Relaxed structures: amorphous SiO2/HfO2 with an oxide layer of 75% Li and 25% Ti

Each slab has the added oxide between SiO2 below and HfO2 above. Learned potentials melted, quenched and relaxed it. DFT then relaxed only its middle, for up to 12 steps.

A slab (Hf24Li6O103Si24Ti2), relaxed in r2SCAN:
159
Lattice="10.5 0 0 0 10.5 0 0 0 28" pbc="T T F"
O 2.688 8.373 5.325
O 8.114 7.74 5.422
O 5.634 8.903 5.364
O 0.233 7.231 5.646
O 8.917 5.226 5.657
O 9.83 2.774 5.869
O 2.514 5.866 5.994
Si 4.132 8.754 6.027
O 1.936 1.716 6.145
O 7.098 3.295 6.073
Si 9.237 6.753 6.085
Si 1.753 7.309 6.172
Si 7.04 8.724 6.169
O 4.581 2.198 6.334
O 4.945 4.82 6.315
Si 8.638 3.799 6.37
O 7.721 10.191 6.388
O 3.812 10.216 6.634
O 10.269 0.332 6.741
Si 0.407 1.832 6.696
Si 5.612 3.394 6.738
Si 3.354 1.25 6.846
Si 3.883 5.871 6.89
O 4.424 7.41 6.915
Si 8.854 0.055 7.5
O 9.16 6.843 7.708
O 6.888 8.104 7.69
O 1.863 7.658 7.792
O 8.757 3.938 7.997
O 0.353 2.418 8.235
O 5.71 3.415 8.343
O 3.043 1.366 8.414
O 8.46 1.379 8.35
O 3.432 5.638 8.445
O 9.001 9.326 8.545
Si 8.254 7.881 8.562
Si 9.342 2.672 8.828
Si 2.546 6.866 9.07
Li 5.62 6.865 9.607
Si 5.621 3.722 9.938
Si 3.104 1.865 9.976
O 7.637 7.621 10.03
O 3.546 7.821 10.025
O 4.176 3.039 10.287
O 9.242 2.674 10.407
O 5.517 5.239 10.391
O 1.678 6.427 10.374
O 1.742 2.515 10.562
O 7.69 10.317 10.747
O 3.577 0.56 10.828
O 6.743 2.922 10.813
Si 7.945 8.783 11.213
O 9.543 8.589 11.344
Si 2.645 7.391 11.376
Ti 7.44 1.4 11.604
Li 8.996 3.966 11.588
Li 3.941 4.535 11.716
O 1.631 8.441 12.045
Si 1.444 3.042 12.089
O 0.378 4.373 12.122
Si 4.327 0.25 12.23
O 5.805 0.939 12.29
O 3.539 6.52 12.431
O 6.991 8.406 12.429
O 4.385 9.12 12.481
Si 0.083 8.441 12.561
O 0.678 1.778 12.761
O 2.78 3.522 12.81
Ti 5.44 7.444 12.96
O 8.627 1.405 13.123
O 10.226 6.949 13.167
O 6.485 6.066 13.335
Si 10.495 5.316 13.422
O 3.428 0.651 13.537
O 10.352 9.763 13.463
Si 10.138 0.899 13.621
O 9.061 4.718 13.892
Li 3.652 2.512 14.237
O 1.184 5.279 14.483
Hf 3.004 6.108 14.631
O 4.619 7.569 14.566
Hf 3.717 9.487 14.693
Li 8.294 2.973 14.893
Hf 7.745 6.038 14.899
O 2.083 7.963 14.903
O 4.356 4.705 14.983
O 10.48 1.19 15.172
O 5.402 10.157 15.27
O 5.313 2.353 15.642
O 6.882 4.554 15.774
Si 5.377 3.917 15.978
O 6.947 7.452 15.981
O 9.454 6.5 16.145
O 7.837 2.169 16.518
Hf 0.742 7.441 16.497
O 2.825 10.053 16.455
O 2.438 6.056 16.622
O 7.968 9.893 16.59
Hf 6.39 0.696 16.667
O 2.218 2.465 16.697
Hf 1.118 0.767 16.765
O 0.24 9.304 17.012
Li 1.348 4.185 17.088
O 4.732 4.118 17.488
Si 6.469 7.81 17.468
O 10.055 4.116 17.67
O 5.629 9.181 17.709
O 5.456 6.643 17.919
O 4.878 1.053 18.055
O 10.159 1.081 18.088
Hf 9.025 9.801 18.142
Hf 3.527 2.559 18.192
Hf 8.743 2.635 18.184
Hf 9.144 5.819 18.188
Hf 3.653 5.985 18.261
O 0.253 6.918 18.327
Hf 3.761 9.737 18.271
O 7.802 7.789 18.504
O 2.891 7.885 18.603
O 2.386 0.763 18.726
O 7.657 0.8 18.752
O 2.513 4.308 18.773
O 7.739 4.348 18.767
O 3.665 2.564 20.368
O 8.916 2.556 20.37
O 3.671 6.056 20.368
O 8.919 6.059 20.367
O 3.67 9.554 20.37
O 8.919 9.556 20.369
O 1.14 2.557 20.565
O 6.39 2.558 20.564
O 1.146 6.059 20.559
O 6.395 6.059 20.567
O 1.143 9.558 20.565
O 6.393 9.557 20.561
Hf 2.256 0.808 20.854
Hf 7.507 0.808 20.854
Hf 2.258 4.309 20.852
Hf 7.507 4.308 20.853
Hf 2.262 7.809 20.853
Hf 7.511 7.808 20.855
Hf 10.177 6.058 21.949
Hf 4.919 2.558 21.951
Hf 10.17 2.556 21.953
Hf 4.924 6.057 21.953
Hf 4.927 9.556 21.952
Hf 10.174 9.555 21.953
O 3.63 0.813 22.322
O 8.879 0.808 22.326
O 3.627 4.311 22.328
O 8.88 4.311 22.324
O 3.635 7.807 22.328
O 8.886 7.809 22.327
O 0.82 0.806 22.381
O 6.07 0.806 22.377
O 0.82 4.308 22.375
O 6.069 4.306 22.378
O 0.826 7.806 22.376
O 6.076 7.809 22.379

A slab (Hf24Li6O103Si24Ti2), relaxed in r2SCAN:
159
Lattice="10.5 0 0 0 10.5 0 0 0 28" pbc="T T F"
O 8.064 9.692 5.247
O 6.904 7.275 5.488
O 8.141 2.042 5.688
O 1.685 6.778 5.758
O 9.667 7.594 5.762
O 1.143 9.414 5.752
O 4.306 6.373 5.884
Si 8.178 8.204 5.952
O 1.596 1.596 6.065
O 2.412 4.269 6.126
Si 8.206 0.493 6.242
Si 0.683 7.931 6.286
O 10.346 3.455 6.44
Si 2.838 5.842 6.411
Si 5.647 7.048 6.54
Si 0.858 0.258 6.633
Si 1.409 3.101 6.699
O 9.749 0.4 6.756
Si 8.802 3.103 6.765
O 8.108 4.556 6.939
O 6.993 0.261 7.336
O 5.395 8.51 7.269
O 7.948 8.412 7.572
O 6.148 6.028 7.688
O 0.767 7.976 7.916
O 2.857 6.079 8.005
Si 6.639 9.309 8.005
O 8.52 2.298 8.161
O 1.36 10.481 8.156
O 1.627 2.932 8.286
Si 7.375 5.182 8.257
Si 0.899 9.18 9.007
O 6.852 3.969 9.191
O 8.407 5.93 9.232
Si 7.712 2.591 9.524
Si 3.034 5.966 9.633
O 6.532 9.364 9.605
Si 1.869 3.269 9.831
O 9.985 9.308 9.778
O 3.123 4.34 9.923
O 6.506 1.693 10.107
O 2.104 9.048 10.051
O 4.469 6.518 10.169
O 0.554 3.992 10.388
Li 5.112 4.027 10.434
O 8.86 2.586 10.628
O 1.885 6.614 10.574
O 2.191 1.992 10.752
Si 8.203 5.972 10.859
O 6.633 5.701 11.174
Si 9.538 8.77 11.242
Si 6.714 9.41 11.232
O 8.758 7.39 11.261
Si 9.853 3.591 11.397
Si 1.967 8.086 11.352
Si 5.355 6.657 11.555
Si 5.974 1.623 11.673
O 4.529 2.404 11.68
O 9.043 4.921 11.69
O 8.273 9.734 11.665
O 6.045 8.076 11.829
O 5.79 0.043 11.918
O 0.479 8.52 12.024
Si 3.038 1.864 12.15
O 3.226 8.228 12.289
O 3.043 0.404 12.741
O 6.897 2.357 12.696
O 10.382 2.902 12.721
O 4.659 5.926 12.793
O 2.413 2.896 13.287
Ti 3.496 9.433 13.875
Si 0.887 2.688 13.954
Li 0.575 10.083 13.972
O 2.408 6.264 14.193
Si 4.004 6.283 14.278
O 8.036 4.243 14.398
O 10.041 6.093 14.419
O 0.682 1.272 14.631
O 1.973 9.066 14.596
Hf 7.086 2.595 14.682
O 4.529 7.781 14.708
Li 3.632 3.489 14.815
O 9.824 8.811 14.755
O 8.39 1.201 15.042
Hf 0.878 7.343 15.002
O 5.134 2.289 15.121
O 0.609 3.648 15.231
O 4.564 5.134 15.29
O 4.371 10.215 15.259
Hf 9.364 4.799 15.668
Hf 8.898 10.025 15.911
O 6.992 9.622 16.44
O 2.592 1.988 16.479
Hf 5.097 8.724 16.522
Ti 4.361 1.599 16.646
O 7.138 3.531 16.687
O 0.262 10.436 16.732
Hf 0.671 1.944 16.772
O 1.164 6.726 16.816
O 6.205 6.884 16.939
Hf 5.399 4.91 17.167
O 8.956 6.034 17.236
O 9.826 3.473 17.426
O 4.604 3.064 17.648
O 5.025 0.145 17.71
O 3.639 8.335 17.742
O 8.726 1.02 17.902
Li 0.015 5.278 18.009
O 8.816 8.907 18.097
O 3.92 5.591 18.197
Hf 7.654 6.99 18.341
Hf 8.018 3.086 18.406
Hf 2.373 6.859 18.417
Hf 7.037 10.387 18.398
Hf 10.391 10.099 18.645
O 0.899 1.41 18.795
Li 3.073 3.925 18.833
O 6.856 5.041 18.84
Li 3.631 9.915 18.935
O 6.63 1.765 19.033
O 1.391 5.176 19.033
O 1.169 8.626 18.995
O 6.393 8.574 18.996
O 2.617 3.365 20.594
O 7.873 3.362 20.602
O 2.622 6.861 20.593
O 7.872 6.855 20.598
O 2.617 10.358 20.593
O 7.867 10.365 20.6
O 0.093 3.365 20.798
O 5.343 3.361 20.787
O 0.094 6.865 20.79
O 5.345 6.861 20.795
O 0.087 10.361 20.785
O 5.341 10.364 20.796
Hf 1.203 1.611 21.074
Hf 6.458 1.613 21.085
Hf 1.208 5.115 21.079
Hf 6.46 5.111 21.081
Hf 1.207 8.615 21.075
Hf 6.455 8.613 21.082
Hf 3.869 3.361 22.178
Hf 9.121 3.362 22.188
Hf 3.869 6.86 22.181
Hf 9.123 6.862 22.183
Hf 3.866 10.361 22.18
Hf 9.121 10.361 22.182
O 2.57 1.611 22.546
O 5.012 1.616 22.606
O 7.823 1.616 22.561
O 10.265 1.607 22.602
O 2.572 5.117 22.556
O 5.014 5.107 22.601
O 7.824 5.111 22.56
O 10.267 5.117 22.606
O 2.574 8.613 22.55
O 5.015 8.611 22.606
O 7.826 8.611 22.552
O 10.268 8.614 22.603

A slab (Hf24Li6O103Si24Ti2), relaxed in r2SCAN:
159
Lattice="10.5 0 0 0 10.5 0 0 0 28" pbc="T T F"
O 3.106 8.949 5.264
O 0.48 10.253 5.293
O 5.95 8.423 5.415
O 4.925 0.256 5.745
Si 4.584 9.181 5.942
O 8.492 9.428 5.852
O 8.967 1.576 5.994
Si 1.683 9.349 5.987
O 7.892 6.78 6.09
Si 9.61 0.079 6.172
Si 7.364 8.308 6.259
O 0.907 7.991 6.381
O 6.48 2.259 6.508
O 8.209 4.13 6.684
O 10.202 5.732 6.803
Si 5.309 1.259 6.949
Si 8.014 2.541 6.916
Si 8.597 5.654 7.034
O 3.987 2.076 7.317
O 2.145 10.183 7.299
Si 0.682 6.831 7.459
O 4.511 8.769 7.536
O 10.131 0.107 7.729
O 2.105 6.207 7.831
O 7.072 8.589 7.843
O 5.833 0.377 8.212
Si 1.116 0.447 8.292
O 1.533 2.036 8.277
O 8.243 2.182 8.488
Si 3.064 2.583 8.515
Si 5.747 9.278 8.481
O 3.358 4.165 8.583
O 8.265 6.064 8.584
O 0.012 7.313 8.864
Si 2.675 5.5 9.15
Si 9.189 6.851 9.672
O 1.215 10.371 9.788
O 3.603 1.939 9.891
O 3.421 6.686 9.927
O 1.454 4.839 10.035
Si 8.343 1.74 10.073
O 5.861 8.991 10.093
O 7.775 0.214 10.25
O 8.369 8.085 10.299
O 9.884 1.621 10.548
Si 7.386 9.261 10.762
O 9.738 5.977 10.931
Si 0.573 0.629 11.108
O 7.55 2.717 11.128
Li 4.291 9.586 11.111
Si 0.691 5.354 11.355
Si 3.32 1.781 11.488
Si 3.295 6.921 11.54
O 1.711 1.604 11.689
O 1.736 6.479 11.931
O 4.537 5.974 11.961
O 4.196 0.568 12.058
O 3.321 8.4 12.103
O 0.144 10.021 12.165
O 3.755 3.021 12.423
Li 1.289 8.48 12.446
O 7.365 9.222 12.392
O 0.429 4.254 12.485
Si 7.251 3.03 12.735
O 6.36 4.395 12.992
Si 5.451 5.701 13.252
Li 9.265 10.066 13.257
O 6.604 6.895 13.418
O 6.456 1.858 13.48
O 8.705 3.23 13.46
Si 7.547 8.173 13.642
Li 3.642 9.826 13.562
Si 10.04 4.062 13.834
O 9.182 7.987 13.751
Ti 4.565 2.061 13.851
O 9.573 5.544 14.341
O 1.159 7.224 14.445
O 4.431 6.019 14.483
O 3.517 0.883 14.586
Si 10.07 7.008 14.766
Li 2.238 2.362 15.039
O 0.422 3.394 15.006
O 7.127 8.852 15.018
O 4.084 3.364 15.066
Li 5.466 7.611 15.108
O 3.738 8.43 15.195
Ti 2.838 6.851 15.259
O 9.801 7.434 16.313
O 2.75 5.435 16.582
O 9.027 2.345 16.884
O 5.851 2.481 16.916
O 2.134 7.747 16.916
O 2.146 2.737 16.969
Hf 4.098 3.704 16.993
O 9.111 4.87 16.993
O 5.823 4.995 17.004
O 5.611 7.761 16.959
O 9.195 9.984 16.97
O 2.096 10.267 17.039
O 5.612 10.262 16.974
Hf 0.222 3.506 17.09
Hf 7.267 9.062 17.068
Hf 3.909 9.031 17.248
Hf 7.434 3.636 17.425
Hf 0.481 8.983 17.363
O 7.668 7.48 18.295
Hf 2.279 6.314 18.448
Hf 9.273 6.271 18.419
Hf 5.7 6.361 18.443
Hf 9.129 0.997 18.452
Hf 5.67 1.144 18.471
Hf 2.208 1.231 18.454
O 0.346 2.169 18.629
O 3.971 2.286 18.582
O 0.586 4.931 18.693
O 0.4 7.503 18.724
O 3.909 7.558 18.707
O 7.455 2.25 18.88
O 3.939 5.009 18.875
O 7.399 10.204 18.856
O 3.917 10.288 18.918
O 7.468 5.014 18.972
O 0.377 10.204 18.957
O 2.193 0.871 20.569
O 5.695 0.871 20.572
O 9.195 0.872 20.572
O 2.196 6.123 20.578
O 5.695 6.119 20.575
O 9.198 6.123 20.575
O 2.198 3.595 20.767
O 5.697 3.592 20.769
O 9.198 3.595 20.772
O 2.198 8.844 20.77
O 5.698 8.842 20.766
O 9.196 8.844 20.769
Hf 0.447 4.71 21.059
Hf 3.948 4.709 21.057
Hf 7.448 4.707 21.057
Hf 0.446 9.958 21.053
Hf 3.949 9.956 21.052
Hf 7.448 9.958 21.055
Hf 2.197 2.12 22.154
Hf 5.696 2.12 22.158
Hf 9.197 2.12 22.158
Hf 2.196 7.372 22.162
Hf 5.697 7.371 22.159
Hf 9.196 7.372 22.159
O 0.447 0.825 22.525
O 3.947 0.825 22.523
O 7.448 0.824 22.529
O 0.446 6.077 22.533
O 3.948 6.075 22.531
O 7.447 6.075 22.528
O 0.45 3.265 22.582
O 3.947 3.266 22.582
O 7.446 3.266 22.584
O 0.446 8.519 22.582
O 3.948 8.517 22.583
O 7.445 8.517 22.583

A slab (Hf24Li6O103Si24Ti2), relaxed in r2SCAN:
159
Lattice="10.5 0 0 0 10.5 0 0 0 28" pbc="T T F"
O 5.563 3.87 5.347
O 8.309 4.967 5.362
O 2.836 3.386 5.582
O 0.028 6.51 5.621
O 0.514 9.245 5.737
O 0.252 3.848 5.845
O 1.137 1.319 6.039
Si 7.028 4.199 6.049
Si 9.777 5.136 6.083
O 6.629 0.207 6.242
Si 4.324 3.213 6.224
O 9.182 0.542 6.261
O 7.637 2.713 6.258
Si 1.472 2.885 6.318
O 4.456 1.588 6.352
O 4.326 9.26 6.401
Si 0.607 7.782 6.451
Si 0.201 0.11 6.572
Si 5.103 0.162 6.794
Si 7.81 1.194 6.757
O 2.194 7.564 6.769
O 6.644 5.121 7.344
Si 3.623 8.075 7.34
O 4.365 4.037 7.646
O 4.559 6.758 7.553
O 9.522 5.233 7.671
O 10.154 7.907 7.774
O 1.792 2.909 7.91
Si 5.218 5.362 8.113
O 0.399 10.289 8.194
O 5.194 0.178 8.401
O 7.838 1.337 8.359
O 3.38 8.829 8.765
Si 10.381 8.952 9.007
Si 9.66 4.811 9.236
O 5.999 2.857 9.498
Si 1.827 3.199 9.483
O 8.594 3.636 9.546
Si 4.353 9.87 9.519
Si 7.561 2.348 9.643
O 0.703 4.382 9.692
O 5.231 5.294 9.716
O 8.909 8.843 9.83
O 3.316 3.588 10.01
O 9.492 6.153 10.136
O 0.879 8.417 10.132
O 5.658 9.13 10.104
Li 7.572 10.245 10.25
O 1.412 1.846 10.288
Si 4.926 3.786 10.297
O 3.475 0.173 10.621
O 7.171 7.114 10.747
Li 1.353 6.676 10.794
Si 8.76 7.456 10.781
O 7.717 1.463 10.94
Si 5.997 8.078 11.274
Si 2.324 1.071 11.384
O 4.662 7.3 11.639
O 5.261 3.602 11.873
Li 1.358 8.74 11.903
O 3.03 2.214 12.269
O 9.209 7.647 12.316
O 1.386 0.136 12.364
O 6.54 9.048 12.418
O 2.276 7.097 12.573
Li 7.206 1.693 12.66
Si 3.82 7.156 13.014
Ti 4.431 2.726 13.259
O 5.1 1.11 13.557
O 4.491 5.817 13.712
O 8.267 5.23 13.881
O 4.24 8.42 14.034
Si 1.24 0.125 14.054
O 7.658 0.391 14.057
O 9.02 2.687 14.178
Hf 8.531 7.146 14.184
Hf 5.951 9.803 14.151
Li 1.373 7.147 14.253
O 2.028 1.426 14.536
O 1.824 9.207 14.497
O 10.203 0.319 14.621
O 6.545 3.22 14.722
O 3.533 3.678 14.748
Si 8.032 3.893 14.719
Si 8.834 1.181 14.819
O 6.904 8.123 14.864
O 10.238 7.529 14.996
Si 3.935 5.264 15.143
O 2.819 6.4 15.519
Hf 3.258 8.585 15.97
Hf 2.829 2.177 16.143
O 5.316 9.733 16.216
O 8.258 1.469 16.334
O 5.049 4.925 16.309
O 8.212 4.17 16.357
O 8.274 6.801 16.444
O 2.94 0.097 16.545
O 1.268 3.404 16.546
O 4.761 2 16.797
O 8.411 9.333 16.815
Hf 6.54 2.921 16.876
Hf 10.028 8.027 16.956
Hf 6.652 8.115 16.98
O 1.51 8.529 17.074
O 4.606 7.463 17.2
Hf 4.92 0.294 18.046
O 10.372 1.302 17.963
Hf 8.433 5.473 18.045
Hf 8.465 0.349 18.107
O 2.413 1.791 18.209
Ti 0.828 2.873 18.152
Hf 4.873 5.674 18.204
O 10.139 6.538 18.181
Hf 1.535 10.356 18.166
O 6.709 1.46 18.282
O 6.772 6.689 18.413
O 6.539 4.196 18.488
Li 1.465 5.867 18.494
O 3.187 4.674 18.606
O 10.148 9.445 18.63
O 6.536 9.501 18.567
O 9.993 4.026 18.688
O 3.336 9.594 18.735
O 1.386 0.236 20.28
O 4.891 0.234 20.279
O 8.389 0.238 20.281
O 1.395 5.487 20.294
O 4.894 5.486 20.294
O 8.397 5.491 20.3
O 1.39 2.96 20.485
O 4.893 2.959 20.482
O 8.392 2.963 20.488
O 1.395 8.207 20.477
O 4.893 8.205 20.478
O 8.394 8.21 20.486
Hf 3.142 4.075 20.774
Hf 6.642 4.077 20.779
Hf 10.143 4.078 20.781
Hf 3.143 9.323 20.76
Hf 6.642 9.323 20.764
Hf 10.144 9.325 20.762
Hf 1.389 1.485 21.868
Hf 4.891 1.485 21.867
Hf 8.39 1.485 21.869
Hf 1.396 6.74 21.875
Hf 4.893 6.739 21.876
Hf 8.396 6.742 21.882
O 3.141 0.192 22.232
O 6.639 0.19 22.236
O 10.138 0.19 22.237
O 3.146 5.444 22.248
O 3.14 2.633 22.297
O 6.639 2.632 22.301
O 10.14 2.632 22.303
O 6.644 5.444 22.254
O 10.151 5.444 22.257
O 3.144 7.888 22.296
O 6.642 7.887 22.297
O 10.147 7.888 22.296

A slab (Hf24Li6O103Si24Ti2), relaxed in r2SCAN:
159
Lattice="10.5 0 0 0 10.5 0 0 0 27" pbc="T T F"
O 8.124 0.929 5.049
O 9.106 3.44 5.25
O 7.974 6.078 5.193
O 0.269 1.223 5.322
O 7.489 8.835 5.267
O 5.513 0.102 5.363
Si 9.298 1.867 5.688
Si 7.098 10.354 5.711
O 2.879 0.58 5.862
Si 7.268 7.373 5.947
O 4.642 2.486 5.954
Si 8.251 4.642 5.972
O 5.643 7.14 5.987
O 1.047 9.253 6.126
Si 1.318 0.357 6.242
Si 4.408 0.924 6.246
O 6.774 4.021 6.172
O 4.247 4.987 6.209
O 2.831 7.26 6.306
Si 5.257 3.793 6.641
Si 4.265 6.544 6.629
Si 1.547 7.996 7.032
O 7.22 0.104 7.323
O 9.171 1.807 7.308
O 0.276 7.023 7.315
O 9.016 5.047 7.361
O 8.074 7.434 7.38
O 4.71 0.629 7.836
O 1.049 0.831 7.779
Si 9.333 6.546 7.935
O 5.75 8.758 8.14
O 5.366 3.629 8.253
O 4.401 6.579 8.251
O 2.059 8.61 8.44
Si 6.03 10.327 8.377
Si 10.263 1.562 8.46
Li 2.834 0.152 8.754
O 2.837 3.448 8.813
O 0.347 2.835 9.211
Si 5.43 7.498 9.157
O 9.569 0.469 9.434
Si 4.299 3.805 9.444
O 9.421 6.682 9.508
O 6.844 6.912 9.678
O 6.123 0.077 9.964
Si 1.797 2.868 9.962
O 2.37 1.315 10.126
Si 1.793 8.429 10.097
O 4.136 5.135 10.326
O 4.817 2.661 10.442
Si 8.227 7.245 10.461
O 4.614 7.699 10.533
O 0.337 8.944 10.473
O 2.155 6.937 10.57
O 8.386 8.841 10.718
Si 9.599 9.964 10.721
O 2.762 9.514 10.787
O 6.972 4.098 10.998
Si 3.643 6.468 11.114
Si 2.769 0.476 11.514
O 1.649 3.401 11.45
Si 5.905 0.224 11.627
Si 5.89 3.046 11.611
O 9.474 3.607 11.577
O 8.376 6.275 11.757
Si 8.251 4.574 11.897
O 9.592 0.41 12.023
O 4.315 0.557 12.009
O 6.647 1.647 11.991
O 6.368 9.531 12.55
Hf 0.06 2.228 12.577
O 1.823 1.047 12.653
O 3.846 6.353 12.668
Li 3.077 3.159 12.804
O 5.023 3.634 12.787
Li 5.158 8.009 13.027
Li 8.193 9.71 13.308
O 7.888 4.588 13.439
O 9.191 8.225 14.036
O 6.104 6.711 14.061
Li 4.121 0.173 14.198
Hf 4.735 5.114 14.202
Hf 8.054 6.556 14.236
O 9.997 2.737 14.298
Li 7.533 3.088 14.429
O 3.019 3.941 14.43
O 2.916 9.293 14.373
O 5.902 3.838 15.337
O 5.146 0.22 15.741
O 8.629 5.379 15.772
O 0.973 7.715 15.804
O 0.763 10.215 15.899
O 8.026 10.272 15.904
O 0.969 5.028 15.995
O 3.999 5.615 15.979
O 7.752 7.713 15.961
Hf 9.704 8.835 15.993
Ti 2.404 8.943 15.956
O 7.968 2.836 16.247
Ti 2.658 3.986 16.222
Hf 9.974 3.65 16.276
O 4.321 8.307 16.305
Hf 6.194 8.996 16.398
O 1.291 2.595 16.457
Si 6.528 3.491 16.766
O 3.787 2.705 16.92
Hf 4.53 1.01 17.444
Hf 0.871 0.911 17.487
Hf 8.057 1.033 17.493
Hf 8.009 6.329 17.525
Hf 0.937 6.385 17.493
Hf 4.21 6.7 17.617
O 9.68 7.509 17.605
O 9.74 2.146 17.708
O 6.228 2.19 17.717
O 2.741 10.452 17.724
O 6.522 4.748 17.801
O 6.18 7.39 17.797
O 2.487 7.66 17.835
O 9.682 10.149 17.941
O 9.723 4.911 17.997
O 2.66 5.027 17.993
O 6.283 10.16 18.013
O 0.976 0.804 19.623
O 4.476 0.811 19.62
O 7.976 0.811 19.622
O 0.979 6.054 19.627
O 4.476 6.063 19.625
O 7.975 6.064 19.627
O 0.978 3.528 19.818
O 4.477 3.536 19.821
O 7.98 3.538 19.815
O 0.976 8.778 19.808
O 4.477 8.785 19.822
O 7.976 8.785 19.821
Hf 2.726 4.65 20.11
Hf 6.228 4.654 20.106
Hf 9.73 4.652 20.109
Hf 2.725 9.898 20.102
Hf 6.226 9.902 20.108
Hf 9.727 9.901 20.103
Hf 0.976 2.061 21.209
Hf 4.475 2.063 21.206
Hf 7.977 2.067 21.204
Hf 0.977 7.316 21.207
Hf 4.476 7.314 21.211
Hf 7.976 7.317 21.212
O 2.725 0.768 21.574
O 6.223 0.773 21.577
O 9.725 0.771 21.575
O 2.724 3.21 21.638
O 6.229 3.214 21.63
O 9.727 3.213 21.635
O 2.729 6.021 21.581
O 6.225 6.023 21.58
O 9.727 6.023 21.58
O 2.721 8.463 21.633
O 6.227 8.465 21.639
O 9.73 8.465 21.631

A slab (Hf24Li6O103Si24Ti2), relaxed in r2SCAN:
159
Lattice="10.5 0 0 0 10.5 0 0 0 28" pbc="T T F"
O 7.371 4.934 5.381
O 4.651 5.591 5.353
O 1.428 1.684 5.628
O 9.384 2.866 5.623
O 2.756 3.813 5.589
O 6.246 7.569 5.568
O 9.777 0.232 5.893
Si 6.162 5.963 5.87
O 4.251 1.66 6.055
Si 10.389 1.69 6.197
O 6.855 2.518 6.233
Si 8.045 3.649 6.209
Si 3.29 5.213 6.172
O 2.093 6.323 6.184
O 6.211 10.37 6.194
Si 2.782 2.344 6.277
O 8.3 8.687 6.341
O 0.492 8.458 6.531
Si 6.706 8.83 6.514
Si 5.757 1.38 6.668
Si 9.676 9.382 6.776
Si 1.117 7.121 7.223
O 6.214 5.723 7.476
O 8.59 4.231 7.649
O 3.717 4.89 7.702
O 10.267 6.33 7.709
O 10.495 1.789 7.828
O 2.528 2.356 7.896
O 6.161 8.542 8.011
O 5.701 1.542 8.281
O 9.468 9.701 8.347
O 0.676 4.146 8.513
Si 9.78 4.975 8.475
Si 5.046 5.304 8.507
O 2.06 7.514 8.494
Si 1.121 2.605 8.67
O 7.626 6.957 9.201
O 5.587 4 9.328
Si 6.198 7.701 9.407
O 4.958 6.612 9.453
Si 5.725 2.425 9.644
Li 3.058 0.865 9.706
Si 2.271 8.59 9.72
O 3.532 9.552 9.675
Si 9.888 9.521 9.887
O 0.998 9.652 9.912
O 9.461 5.369 9.984
O 1.422 2.127 10.201
O 7.057 1.952 10.424
Si 8.656 6.698 10.384
O 9.624 8.026 10.523
O 4.445 2.026 10.609
O 9.043 0.123 10.734
O 9.533 2.711 10.755
O 6.25 8.402 10.875
O 2.191 7.581 10.98
Li 4.791 9.598 10.996
Si 8.437 1.586 11.159
Si 0.506 2.738 11.467
O 7.97 6.415 11.779
O 0.977 4.202 11.859
Si 4.358 2.191 12.284
Si 2.852 7.274 12.412
O 3.67 5.865 12.45
Li 10.36 7.368 12.498
O 4.548 0.605 12.677
O 5.478 3.289 12.701
Ti 7.009 7.718 12.741
O 0.381 1.74 12.774
O 8.283 1.673 12.782
O 3.669 8.638 12.775
O 2.965 2.705 12.899
Hf 2.251 4.658 13.331
O 8.802 8.2 13.34
O 1.597 6.88 13.368
O 6.073 9.183 13.49
O 6.176 6.403 13.643
Si 4.577 9.731 13.599
Si 9.574 1.534 13.784
Ti 5.564 4.688 13.927
O 9.594 0.025 14.321
Li 2.334 0.878 14.741
Si 9.124 9.012 14.708
O 3.909 4.571 14.839
O 0.929 4.758 14.777
O 9.714 2.531 15.047
O 3.845 10.042 14.99
O 6.699 3.995 15.109
Li 1.052 6.809 15.18
O 10.417 8.473 15.546
O 7.754 8.854 15.552
Hf 0.096 3.811 16.314
O 1.846 0.38 16.532
O 2.121 6.148 16.737
Hf 3.518 4.669 16.846
O 5.605 0.5 16.862
O 2.051 3.387 16.935
O 8.93 5.085 16.91
O 5.515 5.78 16.856
Hf 6.933 4.295 17.045
Hf 3.661 10.018 17.072
O 8.973 10.458 17.129
Hf 7.045 9.534 17.225
Hf 0.427 9.637 17.243
O 5.096 8.558 17.549
O 4.98 3.372 17.643
O 2.298 8.718 17.86
O 7.418 2.615 18.029
O 10.277 2.707 17.963
O 10.41 7.867 18.194
O 7.471 7.854 18.286
Li 1.596 1.925 18.425
Hf 9.021 1.386 18.538
Hf 5.565 1.655 18.494
Hf 9.022 6.455 18.475
Hf 1.77 6.884 18.505
Hf 5.584 6.871 18.482
O 3.841 0.55 18.822
O 3.691 5.84 18.846
O 7.158 5.424 18.934
O 0.206 0.202 18.996
O 7.143 0.242 19.003
O 0.267 5.503 19.002
O 1.971 1.488 20.623
O 5.465 1.486 20.617
O 8.974 1.489 20.615
O 1.971 6.736 20.619
O 5.468 6.737 20.619
O 8.972 6.74 20.617
O 1.969 4.214 20.813
O 5.466 4.216 20.808
O 8.968 4.218 20.81
O 1.971 9.463 20.811
O 5.467 9.465 20.815
O 8.971 9.469 20.811
Hf 0.222 0.085 21.104
Hf 3.719 0.084 21.108
Hf 7.219 0.083 21.102
Hf 0.218 5.334 21.102
Hf 3.718 5.335 21.104
Hf 7.218 5.334 21.102
Hf 1.968 2.75 22.204
Hf 5.467 2.749 22.198
Hf 8.969 2.748 22.197
Hf 1.969 7.999 22.202
Hf 5.469 7.998 22.203
Hf 8.97 8.001 22.199
O 0.219 1.46 22.574
O 3.72 1.461 22.577
O 7.22 1.459 22.568
O 0.216 3.901 22.628
O 3.719 3.902 22.63
O 7.216 3.899 22.624
O 0.219 6.711 22.571
O 3.718 6.709 22.574
O 7.22 6.71 22.571
O 0.22 9.152 22.629
O 3.717 9.151 22.635
O 7.219 9.15 22.628
